Relaxed crystal structures

HgZn2Te3 (Cmc21), relaxed in r2SCAN+rVV10:
{"group": "Cmc2_1", "cell": {"a": 13.161, "b": 7.608, "c": 7.23}, "sites": [["Hg", "4a", 0, 0.1744, 0], ["Zn", "8b", 0.1695, 0.3354, 0.4967], ["Te", "8b", 0.1758, 0.343, 0.862], ["Te", "4a", 0, 0.1829, 0.3896]]}
